Relaxed crystal structures

ZnTa2O6 (Imm2), relaxed in r2SCAN+rVV10:
{"group": "Imm2", "cell": {"a": 5.614, "b": 7.463, "c": 5.135}, "sites": [["Zn", "2a", 0, 0, 0], ["Ta", "4d", 0, 0.2564, 0.4683], ["O", "2a", 0, 0, 0.6198], ["O", "2b", 0, 0.5, 0.3481], ["O", "8e", 0.2281, 0.1832, 0.1822]]}

Ba2Zn3F10 (C2/m), relaxed in r2SCAN+rVV10:
{"group": "C2/m", "cell": {"a": 18.6, "b": 5.968, "c": 7.772, "beta": 111.48}, "sites": [["Ba", "4i", 0.1151, 0, 0.72], ["Ba", "4i", 0.2206, 0, 0.3142], ["Zn", "4g", 0, 0.2415, 0], ["Zn", "4i", 0.324, 0, 0.9777], ["Zn", "4i", 0.426, 0, 0.5471], ["F", "4e", 0.25, 0.25, 0], ["F", "4h", 0, 0.2737, 0.5], ["F", "4i", 0.0157, 0, 0.1898], ["F", "4i", 0.2627, 0, 0.7117], ["F", "4i", 0.3658, 0, 0.2534], ["F", "4i", 0.4815, 0, 0.8192], ["F", "8j", 0.1124, 0.2351, 0.0326], ["F", "8j", 0.1492, 0.2591, 0.4733]]}
